Relaxed structures from a DFT study of these cases:
- a 2-atom Al cluster on a free monolayer of MoS2, with one top S in 16 missing
- a single Al adatom on a free monolayer of MoS2, with one top S in 16 missing
- a 3-atom Al cluster on a free monolayer of MoS2, with one top S in 16 missing
- a 4-atom Al cluster on a free monolayer of MoS2, with one top S in 16 missing
- a 5-atom Al cluster on a free monolayer of MoS2, with one top S in 16 missing
- a 6-atom Al cluster on a free monolayer of MoS2, with one top S in 16 missing

They can include metastable forms and reference structures, such as a clean host or a free molecule. Learned potentials proposed many of the starting structures, and made any amorphous part.

A slab (AlMo16S31, net moment 3 μB), relaxed in r2SCAN+rVV10 with the first atom held:
48
Lattice="12.6927 0 0 -6.3464 10.9922 0 0 0 21.7" pbc="T T F"
S 1.587 0.916 2.052
S 6.341 9.139 2.044
S 4.756 0.895 2.098
S 7.926 0.895 2.098
S 11.094 0.916 2.052
S -0.006 3.646 2.088
S 3.172 3.64 2.092
S 6.341 3.64 2.098
S 9.51 3.64 2.093
S -1.589 6.389 2.089
S 1.578 6.389 2.088
S 4.739 6.374 2.052
S 7.943 6.374 2.052
S -3.157 9.133 2.052
S -0.005 9.143 2.093
S 3.146 9.133 2.052
Mo -0.006 1.798 3.628
Mo 3.163 1.807 3.644
Mo 9.519 1.807 3.644
Mo -1.594 4.557 3.644
Mo 1.583 4.557 3.644
Mo 4.755 4.564 3.644
Mo 7.927 4.564 3.644
Mo -3.189 7.313 3.628
Mo -0.005 7.309 3.644
Mo 3.179 7.313 3.628
Mo 6.341 7.301 3.568
Mo -4.761 10.057 3.569
Mo -1.597 10.052 3.644
Mo 1.587 10.052 3.645
Mo 4.75 10.057 3.568
Mo 6.341 1.81 3.654
S 1.553 0.853 5.182
S 4.748 0.891 5.202
S 7.934 0.891 5.203
S 11.129 0.853 5.182
S -0.005 3.632 5.19
S 3.167 3.643 5.201
S 6.341 3.649 5.202
S 9.515 3.643 5.201
S -1.601 6.396 5.191
S 1.59 6.395 5.191
S 4.776 6.436 5.182
S 7.905 6.436 5.182
S -3.229 9.135 5.182
S -0.006 9.138 5.202
S 3.218 9.135 5.182
Al 6.341 9.136 5.618

A slab (AlMo16S31, net moment 3 μB), relaxed in PBEsol with the first atom held:
48
Lattice="12.6927 0 0 -6.3464 10.9922 0 0 0 21.7" pbc="T T F"
S 1.587 0.916 2.052
S 6.338 9.141 2.05
S 4.753 0.897 2.098
S 7.923 0.897 2.098
S 11.089 0.916 2.052
S -0.008 3.646 2.086
S 3.169 3.642 2.091
S 6.338 3.643 2.098
S 9.506 3.642 2.091
S -1.594 6.392 2.086
S 1.577 6.391 2.086
S 4.739 6.375 2.052
S 7.937 6.375 2.052
S -3.16 9.138 2.052
S -0.009 9.146 2.091
S 3.143 9.138 2.052
Mo -0.009 1.797 3.618
Mo 3.159 1.81 3.637
Mo 6.338 1.812 3.645
Mo 9.517 1.81 3.637
Mo -1.597 4.559 3.633
Mo 1.58 4.559 3.634
Mo 4.751 4.566 3.636
Mo 7.925 4.566 3.637
Mo -3.195 7.316 3.618
Mo -0.009 7.311 3.633
Mo 3.178 7.316 3.618
Mo 6.338 7.3 3.562
Mo -4.761 10.061 3.562
Mo -1.6 10.053 3.637
Mo 1.583 10.053 3.637
Mo 4.744 10.061 3.562
S 1.55 0.855 5.165
S 4.746 0.893 5.186
S 7.93 0.893 5.186
S 11.125 0.855 5.165
S -0.009 3.632 5.171
S 3.163 3.646 5.184
S 9.514 3.646 5.184
S 6.338 3.651 5.186
S -1.605 6.399 5.171
S 1.588 6.399 5.171
S 4.774 6.437 5.165
S 7.902 6.438 5.165
S -3.232 9.137 5.165
S -0.008 9.137 5.184
S 3.215 9.138 5.165
Al 6.338 9.14 5.594

A slab (AlMo16S31, net moment 3 μB), relaxed in rev-vdW-DF2 with the first atom held:
48
Lattice="12.6927 0 0 -6.3464 10.9922 0 0 0 21.7" pbc="T T F"
S 1.587 0.916 2.052
S 6.341 9.138 2.044
S 4.756 0.894 2.097
S 7.926 0.894 2.097
S 11.093 0.915 2.052
S -0.006 3.646 2.088
S 3.172 3.64 2.091
S 6.34 3.64 2.097
S 9.51 3.639 2.092
S -1.589 6.388 2.089
S 1.577 6.388 2.088
S 4.739 6.373 2.052
S 7.943 6.373 2.052
S -3.156 9.133 2.052
S -0.005 9.142 2.092
S 3.145 9.133 2.053
Mo -0.006 1.798 3.638
Mo -3.19 7.312 3.639
Mo 3.178 7.312 3.639
Mo 6.341 7.3 3.58
Mo -4.76 10.057 3.58
Mo 4.749 10.057 3.581
Mo 3.162 1.808 3.655
Mo 6.34 1.81 3.664
Mo 9.519 1.807 3.655
Mo -1.594 4.557 3.655
Mo 1.583 4.557 3.655
Mo 4.753 4.564 3.655
Mo 7.927 4.564 3.655
Mo -0.006 7.308 3.656
Mo -1.597 10.05 3.655
Mo 1.586 10.051 3.656
S 1.554 0.854 5.204
S 4.748 0.891 5.224
S 7.933 0.891 5.225
S 11.128 0.854 5.205
S -0.005 3.631 5.212
S 3.166 3.642 5.223
S 6.34 3.648 5.224
S 9.515 3.642 5.224
S -1.602 6.395 5.212
S 1.59 6.395 5.213
S 4.776 6.434 5.205
S 7.906 6.433 5.205
S -3.228 9.135 5.205
S -0.006 9.137 5.224
S 3.216 9.134 5.205
Al 6.341 9.135 5.641

A slab (Al2Mo16S31), relaxed in r2SCAN+rVV10 with the first atom held:
49
Lattice="12.6927 0 0 -6.3464 10.9922 0 0 0 21.7" pbc="T T F"
S 1.587 0.916 2.052
S 7.978 6.328 2.05
S -3.128 9.077 2.05
S 4.772 0.856 2.093
S 7.944 0.852 2.111
S 11.116 0.862 2.126
S 0.006 3.6 2.096
S 3.173 3.607 2.08
S 6.355 3.598 2.093
S 9.526 3.591 2.107
S -1.563 6.341 2.094
S 4.711 6.326 2.052
S 1.595 6.353 2.096
S 0.017 9.105 2.107
S 3.175 9.093 2.126
S 6.332 9.111 2.108
Mo 3.179 1.781 3.634
Mo 1.592 4.52 3.648
Mo 4.757 4.514 3.634
Mo 7.941 4.526 3.644
Mo 6.343 7.2 3.561
Mo -3.161 7.264 3.628
Mo -1.585 10.01 3.644
Mo -4.7 10.057 3.561
Mo 0.034 1.776 3.655
Mo 6.35 1.773 3.657
Mo 9.505 1.775 3.679
Mo -1.578 4.513 3.656
Mo 3.19 7.241 3.654
Mo 0.013 7.268 3.656
Mo 1.58 10.031 3.679
Mo 4.761 10.018 3.671
S 1.606 0.832 5.193
S 4.754 0.855 5.196
S 7.915 0.869 5.23
S 11.11 0.864 5.229
S 0.015 3.609 5.207
S 3.181 3.603 5.199
S 6.346 3.614 5.196
S 9.515 3.626 5.214
S 1.593 6.341 5.207
S -1.585 6.354 5.198
S 4.793 6.351 5.193
S 7.921 6.394 5.193
S -3.213 9.094 5.193
S -0.019 9.097 5.214
S 3.17 9.097 5.229
Al 6.598 8.957 5.354
Al 4.753 10.023 6.69

A slab (Al2Mo16S31), relaxed in r2SCAN+rVV10 with the first atom held:
49
Lattice="12.6927 0 0 -6.3464 10.9922 0 0 0 21.7" pbc="T T F"
S 1.587 0.916 2.052
S 4.758 0.907 2.037
S 7.931 0.91 2.019
S 11.115 0.97 1.978
S 3.176 3.645 2.032
S 0.004 3.654 2.022
S 6.348 3.652 2.019
S 9.529 3.661 2.007
S -1.586 6.407 2.022
S 1.572 6.395 2.02
S 4.724 6.383 1.976
S 7.991 6.38 1.978
S 3.137 9.13 1.976
S -0.007 9.159 2.032
S 6.37 9.165 2.035
S -3.166 9.147 2.052
Mo 6.359 7.255 3.487
Mo 4.71 10.11 3.487
Mo -0.025 1.829 3.581
Mo 3.197 1.829 3.605
Mo 6.353 1.827 3.584
Mo 9.523 1.835 3.561
Mo -1.583 4.574 3.573
Mo 1.587 4.568 3.583
Mo 4.761 4.58 3.57
Mo 7.945 4.569 3.561
Mo -3.18 7.295 3.581
Mo -0.003 7.322 3.582
Mo 3.171 7.318 3.554
Mo -4.751 10.072 3.597
Mo -1.57 10.085 3.604
Mo 1.595 10.065 3.57
S 7.949 0.908 5.123
S 11.097 0.885 5.119
S -0.006 3.663 5.133
S 3.187 3.68 5.14
S 6.356 3.668 5.123
S 9.522 3.657 5.126
S -1.583 6.395 5.133
S 1.594 6.408 5.124
S 4.781 6.447 5.119
S 7.909 6.406 5.12
S 3.223 9.147 5.119
S 0.028 9.152 5.14
S 1.592 0.918 5.155
S 4.787 0.923 5.157
S -3.161 9.151 5.155
Al 6.107 9.013 5.281
Al -4.741 10.078 6.62

A slab (Al2Mo16S31), relaxed in PBEsol with the first atom held:
49
Lattice="12.6927 0 0 -6.3464 10.9922 0 0 0 21.7" pbc="T T F"
S 1.587 0.916 2.052
S 7.977 6.33 2.047
S -3.13 9.078 2.047
S 4.769 0.858 2.087
S 7.94 0.855 2.101
S 11.114 0.866 2.117
S 0.007 3.599 2.091
S 3.171 3.608 2.076
S 6.352 3.599 2.087
S 9.526 3.594 2.096
S -1.564 6.342 2.086
S 4.711 6.326 2.051
S 1.597 6.352 2.09
S 0.014 9.104 2.096
S 3.171 9.092 2.117
S 6.331 9.111 2.118
Mo 0.033 1.778 3.645
Mo 3.177 1.784 3.623
Mo 6.348 1.774 3.642
Mo -1.578 4.514 3.64
Mo 1.591 4.52 3.635
Mo 4.754 4.515 3.623
Mo 7.941 4.525 3.629
Mo 3.187 7.241 3.645
Mo 6.343 7.194 3.555
Mo -3.16 7.263 3.617
Mo 0.012 7.268 3.64
Mo -1.584 10.011 3.629
Mo -4.696 10.06 3.555
Mo 9.503 1.778 3.66
Mo 1.576 10.031 3.66
Mo 4.747 10.026 3.655
S 1.607 0.834 5.177
S 4.753 0.855 5.174
S 7.915 0.869 5.204
S 11.103 0.871 5.197
S 0.014 3.612 5.187
S 3.179 3.604 5.18
S 6.346 3.614 5.174
S 9.514 3.627 5.189
S 1.589 6.34 5.186
S 4.791 6.349 5.177
S -1.583 6.353 5.176
S 7.926 6.386 5.17
S -3.204 9.094 5.17
S -0.02 9.097 5.189
S 3.161 9.099 5.197
Al 6.569 8.974 5.33
Al 4.724 10.04 6.695

A slab (Al2Mo16S31), relaxed in rev-vdW-DF2 with the first atom held:
49
Lattice="12.6927 0 0 -6.3464 10.9922 0 0 0 21.7" pbc="T T F"
S 1.587 0.916 2.052
S 4.768 0.86 2.091
S 7.941 0.857 2.106
S 11.112 0.865 2.118
S 0.004 3.604 2.092
S 3.171 3.611 2.078
S 6.352 3.602 2.091
S 9.524 3.596 2.102
S -1.567 6.346 2.091
S 4.714 6.33 2.052
S 7.973 6.335 2.051
S 1.594 6.356 2.092
S -3.134 9.082 2.051
S 0.013 9.108 2.102
S 3.173 9.099 2.118
S 6.33 9.115 2.113
Mo 3.176 1.786 3.644
Mo 4.754 4.518 3.644
Mo 6.34 7.205 3.578
Mo -3.163 7.268 3.64
Mo -4.705 10.061 3.578
Mo 0.032 1.778 3.661
Mo 6.348 1.776 3.665
Mo 9.504 1.779 3.684
Mo -1.579 4.517 3.664
Mo 1.59 4.524 3.656
Mo 7.939 4.529 3.653
Mo 3.189 7.245 3.661
Mo 0.011 7.271 3.664
Mo -1.587 10.014 3.653
Mo 1.577 10.034 3.684
Mo 4.753 10.025 3.68
S 1.602 0.839 5.217
S 4.752 0.859 5.217
S 7.915 0.871 5.248
S 11.107 0.87 5.242
S 0.012 3.612 5.226
S 3.177 3.607 5.22
S 6.344 3.617 5.217
S 9.514 3.629 5.233
S 1.591 6.345 5.226
S -1.585 6.357 5.218
S 4.787 6.354 5.217
S 7.922 6.391 5.215
S -3.209 9.097 5.215
S -0.02 9.101 5.233
S 3.166 9.1 5.241
Al 6.561 8.98 5.373
Al 4.714 10.048 6.801

A slab (Al3Mo16S31, net moment 1 μB), relaxed in r2SCAN+rVV10 with the first atom held:
50
Lattice="12.6927 0 0 -6.3464 10.9922 0 0 0 21.7" pbc="T T F"
S 1.587 0.916 2.052
S 4.763 0.927 2.008
S 7.946 0.927 2.009
S 0.008 3.639 2.02
S 3.178 3.655 2.013
S 6.355 3.67 2.007
S 9.531 3.655 2.013
S -1.579 6.402 2.006
S 1.596 6.402 2.006
S 4.736 6.401 1.986
S 7.973 6.4 1.986
S -3.176 9.157 2.03
S 0.008 9.159 1.995
S 3.191 9.157 2.03
S 11.122 0.916 2.052
S 6.354 9.186 2.099
Mo 6.354 7.271 3.518
Mo 0.008 1.828 3.594
Mo 3.198 1.839 3.583
Mo 6.354 1.841 3.563
Mo 9.511 1.839 3.584
Mo -1.575 4.573 3.568
Mo 1.592 4.573 3.568
Mo 4.763 4.583 3.56
Mo 7.946 4.583 3.561
Mo -3.168 7.307 3.563
Mo 0.008 7.326 3.556
Mo 3.184 7.307 3.563
Mo -4.729 10.094 3.618
Mo -1.56 10.09 3.556
Mo 1.576 10.09 3.556
Mo 4.745 10.094 3.619
S 4.787 0.922 5.125
S 7.921 0.923 5.126
S 0.008 3.679 5.13
S 3.189 3.681 5.128
S 6.354 3.674 5.113
S 9.521 3.681 5.128
S -1.571 6.404 5.114
S 1.587 6.404 5.114
S 4.781 6.425 5.127
S 7.928 6.425 5.127
S -3.111 9.152 5.126
S 0.008 9.156 5.111
S 3.127 9.152 5.127
S 1.621 0.939 5.178
S 11.089 0.939 5.178
Al 6.354 8.961 5.447
Al -4.482 10.165 6.86
Al 4.498 10.168 6.859

A slab (Al3Mo16S31, net moment 3 μB), relaxed in r2SCAN+rVV10 with the first atom held:
50
Lattice="12.6927 0 0 -6.3464 10.9922 0 0 0 21.7" pbc="T T F"
S 1.587 0.916 2.052
S 4.738 6.366 2.02
S 7.929 6.363 2.027
S -3.176 9.137 2.038
S 3.135 9.126 2.014
S 6.341 9.134 1.978
S 4.748 0.905 2.099
S 7.926 0.9 2.111
S 11.089 0.912 2.054
S -0.009 3.638 2.072
S 3.17 3.633 2.077
S 6.334 3.638 2.09
S 9.498 3.631 2.09
S -1.598 6.379 2.058
S 1.568 6.374 2.052
S -0.01 9.143 2.078
Mo 6.332 7.32 3.519
Mo -4.804 10.046 3.534
Mo 4.758 10.008 3.512
Mo -0.003 1.804 3.606
Mo 3.158 1.82 3.648
Mo 9.526 1.815 3.643
Mo -1.601 4.553 3.623
Mo 1.593 4.561 3.626
Mo 4.747 4.571 3.63
Mo 7.905 4.572 3.638
Mo -3.2 7.3 3.599
Mo -0.011 7.296 3.617
Mo 3.167 7.298 3.587
Mo 1.593 10.036 3.632
Mo -1.607 10.052 3.629
Mo 6.33 1.822 3.658
S 4.787 6.467 5.141
S -3.268 9.127 5.139
S 3.244 9.102 5.142
S 11.157 0.727 5.191
S 1.55 0.814 5.19
S 4.739 0.882 5.199
S 7.923 0.874 5.211
S -0.003 3.668 5.192
S 3.169 3.66 5.199
S 6.32 3.669 5.2
S 9.508 3.687 5.223
S -1.61 6.4 5.162
S 1.592 6.404 5.164
S 7.868 6.476 5.15
S -0.014 9.119 5.18
Al 9.681 1.834 6.811
Al -0.04 1.861 6.809
Al -1.533 3.557 8.269

A slab (Al3Mo16S31, net moment 1 μB), relaxed in PBEsol with the first atom held:
50
Lattice="12.6927 0 0 -6.3464 10.9922 0 0 0 21.7" pbc="T T F"
S 1.587 0.916 2.052
S 4.761 0.926 2.012
S 7.943 0.925 2.012
S 0.006 3.64 2.017
S 3.176 3.655 2.011
S 6.352 3.667 2.007
S 9.528 3.655 2.011
S -1.582 6.404 2.006
S 1.594 6.404 2.006
S 4.732 6.397 1.983
S 7.973 6.397 1.983
S -3.178 9.16 2.034
S 0.006 9.16 1.999
S 3.19 9.16 2.033
S 11.117 0.915 2.051
S 6.352 9.19 2.103
Mo 0.006 7.325 3.55
Mo 6.352 7.265 3.503
Mo 0.006 1.831 3.584
Mo 3.195 1.841 3.576
Mo 6.352 1.84 3.558
Mo 9.509 1.841 3.576
Mo -1.578 4.574 3.557
Mo 1.589 4.574 3.558
Mo 4.76 4.582 3.551
Mo 7.944 4.582 3.551
Mo -3.171 7.308 3.556
Mo 3.183 7.308 3.556
Mo -4.727 10.097 3.612
Mo -1.564 10.089 3.553
Mo 1.575 10.089 3.553
Mo 4.738 10.097 3.612
S 4.783 0.922 5.113
S 7.921 0.922 5.113
S 0.006 3.682 5.113
S 3.185 3.683 5.111
S 6.352 3.674 5.097
S 9.519 3.683 5.11
S -1.574 6.403 5.098
S 1.585 6.403 5.098
S 4.78 6.423 5.108
S 7.924 6.422 5.108
S -3.114 9.15 5.114
S 3.126 9.15 5.114
S 0.006 9.154 5.099
S 1.617 0.946 5.155
S 11.087 0.945 5.155
Al 6.352 8.953 5.428
Al -4.499 10.178 6.846
Al 4.511 10.178 6.846

A slab (Al3Mo16S31, net moment 1 μB), relaxed in rev-vdW-DF2 with the first atom held:
50
Lattice="12.6927 0 0 -6.3464 10.9922 0 0 0 21.7" pbc="T T F"
S 1.587 0.916 2.052
S 4.762 0.927 2.014
S 7.942 0.927 2.014
S 0.006 3.641 2.023
S 3.176 3.657 2.017
S 6.352 3.67 2.013
S 9.528 3.657 2.017
S -1.581 6.403 2.01
S 1.593 6.402 2.01
S 4.736 6.4 1.988
S 7.969 6.4 1.988
S -3.176 9.159 2.032
S 0.006 9.159 2.002
S 3.188 9.158 2.032
S 11.117 0.915 2.052
S 6.352 9.188 2.098
Mo 6.352 7.276 3.53
Mo 0.006 1.828 3.606
Mo 3.195 1.841 3.598
Mo 6.352 1.841 3.581
Mo 9.51 1.841 3.598
Mo -1.577 4.573 3.583
Mo 1.589 4.573 3.583
Mo 4.761 4.584 3.576
Mo 7.944 4.584 3.577
Mo -3.171 7.309 3.576
Mo 0.006 7.326 3.573
Mo 3.183 7.309 3.576
Mo -4.728 10.091 3.631
Mo -1.564 10.089 3.573
Mo 1.576 10.089 3.573
Mo 4.74 10.091 3.631
S 6.352 3.675 5.141
S -1.575 6.405 5.141
S 1.587 6.405 5.141
S 0.006 9.156 5.14
S 1.615 0.937 5.193
S 4.783 0.923 5.153
S 7.921 0.923 5.153
S 11.089 0.937 5.194
S 0.006 3.678 5.158
S 3.186 3.682 5.155
S 9.519 3.681 5.155
S 4.78 6.428 5.153
S 7.925 6.428 5.153
S -3.115 9.149 5.155
S 3.127 9.149 5.155
Al 6.352 8.978 5.474
Al -4.469 10.176 6.958
Al 4.481 10.176 6.958

A slab (Al3Mo16S31, net moment 3 μB), relaxed in PBEsol with the first atom held:
50
Lattice="12.6927 0 0 -6.3464 10.9922 0 0 0 21.7" pbc="T T F"
S 1.587 0.916 2.052
S 4.74 6.376 2.042
S 7.914 6.373 2.049
S -3.182 9.141 2.047
S 3.148 9.139 2.041
S 6.328 9.14 2.017
S 4.745 0.912 2.107
S 7.922 0.905 2.115
S 11.078 0.901 2.069
S -0.014 3.643 2.088
S 3.164 3.644 2.088
S 6.332 3.648 2.105
S 9.49 3.639 2.106
S -1.605 6.395 2.067
S 1.569 6.389 2.065
S -0.01 9.148 2.086
Mo 6.324 7.323 3.543
Mo -4.796 10.057 3.539
Mo -0.012 1.789 3.604
Mo 3.148 1.825 3.647
Mo 9.526 1.814 3.646
Mo -1.608 4.566 3.614
Mo 1.589 4.574 3.629
Mo 4.741 4.577 3.637
Mo -3.212 7.31 3.606
Mo -0.01 7.305 3.623
Mo 3.169 7.308 3.599
Mo 1.59 10.044 3.635
Mo 4.755 10.024 3.552
Mo -1.61 10.055 3.627
Mo 6.328 1.825 3.659
Mo 7.903 4.585 3.65
S 4.778 6.467 5.15
S -3.267 9.14 5.138
S 1.543 0.819 5.165
S 11.152 0.763 5.2
S 4.731 0.887 5.19
S 7.924 0.88 5.187
S -0.006 3.653 5.186
S 3.161 3.663 5.194
S 6.313 3.672 5.196
S 9.506 3.678 5.229
S -1.616 6.409 5.155
S 1.592 6.413 5.164
S 7.862 6.485 5.158
S -0.017 9.132 5.175
S 3.232 9.114 5.152
Al -0.052 1.878 6.949
Al 9.717 1.783 6.966
Al -1.589 4.266 7.154

A slab (Al3Mo16S31, net moment 3 μB), relaxed in rev-vdW-DF2 with the first atom held:
50
Lattice="12.6927 0 0 -6.3464 10.9922 0 0 0 21.7" pbc="T T F"
S 1.587 0.916 2.052
S 4.744 6.378 2.042
S 7.917 6.375 2.047
S -3.178 9.141 2.044
S 3.158 9.143 2.044
S 6.329 9.141 2.005
S 4.748 0.911 2.105
S 7.928 0.905 2.114
S 11.082 0.904 2.07
S -0.013 3.644 2.094
S 3.167 3.645 2.089
S 6.337 3.65 2.104
S 9.498 3.641 2.11
S -1.599 6.39 2.072
S 1.574 6.389 2.068
S -0.005 9.148 2.086
Mo -0.011 1.788 3.627
Mo -1.605 4.566 3.646
Mo -3.208 7.312 3.623
Mo -0.004 7.307 3.643
Mo 3.176 7.31 3.62
Mo 6.327 7.333 3.561
Mo -4.8 10.05 3.555
Mo 4.771 10.027 3.575
Mo -1.607 10.056 3.646
Mo 3.153 1.824 3.664
Mo 6.331 1.826 3.675
Mo 9.529 1.813 3.67
Mo 1.593 4.574 3.651
Mo 4.746 4.578 3.656
Mo 7.907 4.587 3.669
Mo 1.595 10.045 3.654
S 1.551 0.813 5.2
S 11.154 0.772 5.249
S 4.736 0.888 5.228
S 7.921 0.879 5.222
S 0.003 3.648 5.23
S 3.166 3.662 5.234
S 6.319 3.671 5.234
S -1.613 6.419 5.194
S 1.597 6.414 5.205
S 4.785 6.471 5.19
S 7.866 6.49 5.198
S -3.267 9.14 5.177
S -0.012 9.134 5.215
S 3.242 9.117 5.193
S 9.503 3.674 5.27
Al 9.712 1.718 7.115
Al 0.02 1.87 7.06
Al -1.623 4.316 7.238

A slab (Al4Mo16S31), relaxed in r2SCAN+rVV10 with the first atom held:
51
Lattice="12.6927 0 0 -6.3464 10.9922 0 0 0 21.7" pbc="T T F"
S 1.587 0.916 2.052
S 11.12 0.953 2.019
S 0.001 3.679 2.034
S 3.19 3.675 2.035
S 1.59 6.425 2.038
S 0.01 9.165 2.049
S 3.163 9.151 2.026
S 4.789 0.913 2.074
S 7.938 0.923 2.057
S 6.369 3.658 2.073
S 9.521 3.681 2.056
S -1.583 6.425 2.051
S 4.791 6.422 2.084
S 7.944 6.425 2.102
S 6.382 9.145 2.128
S -3.145 9.152 2.087
Mo 3.186 1.843 3.589
Mo 6.374 1.83 3.636
Mo 9.539 1.841 3.599
Mo -0.014 1.851 3.594
Mo -1.576 4.59 3.606
Mo 1.598 4.589 3.589
Mo 4.776 4.56 3.615
Mo 7.945 4.569 3.638
Mo -3.147 7.327 3.625
Mo 0.01 7.329 3.607
Mo 3.171 7.347 3.596
Mo -4.714 10.086 3.621
Mo -1.546 10.075 3.629
Mo 1.605 10.08 3.603
Mo 4.734 10.11 3.56
Mo 6.376 7.32 3.675
S 1.591 0.965 5.136
S 0.012 3.68 5.148
S 4.759 0.928 5.195
S 7.974 0.914 5.168
S 11.126 0.905 5.161
S 3.168 3.667 5.153
S 6.358 3.658 5.189
S 9.55 3.651 5.171
S -1.559 6.402 5.171
S 1.599 6.412 5.151
S 4.737 6.391 5.174
S 7.967 6.387 5.234
S -3.133 9.14 5.247
S 0.047 9.154 5.17
S 3.215 9.168 5.165
Al 6.223 9.282 5.514
Al 6.309 7.019 6.975
Al -4.625 10.406 6.961
Al -1.829 10.236 7.17

A slab (Al4Mo16S31), relaxed in r2SCAN+rVV10 with the first atom held:
51
Lattice="12.6927 0 0 -6.3464 10.9922 0 0 0 21.7" pbc="T T F"
S 1.587 0.916 2.052
S 4.772 0.897 2.041
S 7.944 0.895 2.04
S 0.01 3.648 2.037
S 3.161 3.646 2.019
S 6.355 3.636 2.006
S 9.549 3.641 2.017
S -1.571 6.405 2.043
S 1.586 6.402 2.042
S 4.703 6.374 1.964
S 8.012 6.379 1.965
S 11.128 0.915 2.055
S -3.163 9.151 2.066
S 0.01 9.156 2.058
S 3.184 9.153 2.066
S 6.356 9.174 2.065
Mo 7.952 4.563 3.548
Mo 6.357 7.227 3.453
Mo 0.012 1.824 3.601
Mo 3.202 1.828 3.591
Mo 6.358 1.824 3.588
Mo 9.513 1.828 3.591
Mo -1.575 4.568 3.592
Mo 1.594 4.567 3.594
Mo 4.763 4.563 3.553
Mo -3.175 7.304 3.59
Mo 0.01 7.321 3.607
Mo 3.196 7.303 3.586
Mo -4.747 10.087 3.609
Mo -1.568 10.078 3.616
Mo 1.591 10.077 3.615
Mo 4.769 10.084 3.611
S 0.008 3.665 5.148
S 3.201 3.667 5.137
S 6.359 3.673 5.112
S 9.51 3.67 5.135
S -1.586 6.398 5.147
S 1.607 6.4 5.146
S 4.805 6.405 5.105
S 7.902 6.403 5.106
S 1.618 0.938 5.178
S 4.784 0.924 5.158
S 7.931 0.923 5.157
S 11.096 0.936 5.176
S 0.01 9.148 5.169
S -3.178 9.166 5.191
S 3.196 9.162 5.193
Al 6.36 8.805 5.405
Al -4.714 10.213 6.843
Al 4.736 10.212 6.838
Al 6.358 8.599 8.139

A slab (Al4Mo16S31), relaxed in r2SCAN+rVV10 with the first atom held:
51
Lattice="12.6927 0 0 -6.3464 10.9922 0 0 0 21.7" pbc="T T F"
S 1.587 0.916 2.052
S 4.763 0.92 2.026
S 7.94 0.92 2.026
S 0.005 3.659 2.028
S 3.179 3.669 2.023
S 6.351 3.671 2.026
S 9.524 3.669 2.022
S -1.59 6.423 2.027
S 1.6 6.422 2.027
S 0.005 9.167 2.022
S 11.116 0.916 2.051
S 4.767 6.424 2.051
S 7.935 6.425 2.051
S -3.176 9.165 2.051
S 3.185 9.165 2.051
S 6.351 9.165 2.145
Mo 0.005 1.834 3.587
Mo 3.193 1.846 3.587
Mo 6.351 1.837 3.579
Mo 9.51 1.845 3.587
Mo -1.583 4.585 3.579
Mo 1.592 4.585 3.58
Mo 4.765 4.569 3.587
Mo 7.938 4.569 3.587
Mo -3.172 7.336 3.587
Mo 0.005 7.334 3.579
Mo 3.181 7.335 3.587
Mo 6.351 7.299 3.63
Mo -4.725 10.099 3.63
Mo -1.567 10.09 3.587
Mo 1.577 10.09 3.587
Mo 4.735 10.099 3.63
S 4.778 0.929 5.142
S 7.925 0.929 5.142
S 0.005 3.681 5.135
S 3.175 3.672 5.142
S 6.351 3.655 5.142
S 9.528 3.672 5.142
S -1.572 6.412 5.134
S 1.582 6.412 5.134
S 0.005 9.161 5.142
S 1.613 0.953 5.175
S 11.09 0.953 5.175
S 4.748 6.383 5.175
S 7.954 6.384 5.175
S -3.131 9.168 5.175
S 3.14 9.168 5.175
Al 6.351 9.166 5.535
Al 6.351 6.969 7.037
Al -4.44 10.264 7.038
Al 4.45 10.263 7.037

A slab (Al4Mo16S31), relaxed in r2SCAN+rVV10 with the first atom held:
51
Lattice="12.6927 0 0 -6.3464 10.9922 0 0 0 21.7" pbc="T T F"
S 1.587 0.916 2.052
S 11.116 0.952 2.017
S 0.004 3.68 2.032
S 3.188 3.672 2.034
S -1.589 6.427 2.045
S 1.596 6.424 2.038
S 3.164 9.148 2.025
S 0.007 9.169 2.043
S 4.782 0.913 2.067
S 7.942 0.925 2.051
S 6.371 3.664 2.064
S 9.52 3.68 2.053
S 4.787 6.429 2.083
S 7.942 6.427 2.098
S 6.379 9.143 2.129
S -3.152 9.154 2.083
Mo 3.186 1.845 3.59
Mo 6.372 1.831 3.623
Mo 9.537 1.843 3.599
Mo -0.016 1.851 3.59
Mo -1.577 4.592 3.6
Mo 1.596 4.589 3.59
Mo 4.774 4.562 3.606
Mo 7.944 4.571 3.632
Mo -3.149 7.327 3.622
Mo 0.007 7.332 3.597
Mo 3.171 7.35 3.6
Mo -4.72 10.087 3.62
Mo -1.549 10.075 3.621
Mo 1.601 10.081 3.596
Mo 4.731 10.11 3.559
Mo 6.375 7.321 3.675
S 1.589 0.96 5.137
S 0.008 3.68 5.145
S 1.59 6.415 5.149
S 4.766 0.928 5.186
S 7.967 0.916 5.161
S 11.127 0.905 5.158
S 3.17 3.671 5.15
S 6.356 3.657 5.179
S 9.55 3.657 5.168
S -1.557 6.405 5.166
S 4.742 6.387 5.173
S 7.968 6.385 5.234
S -3.133 9.14 5.245
S 0.041 9.155 5.165
S 3.209 9.173 5.162
Al 6.214 9.29 5.519
Al 6.309 7.026 6.958
Al -4.642 10.41 6.965
Al -1.848 10.2 7.148
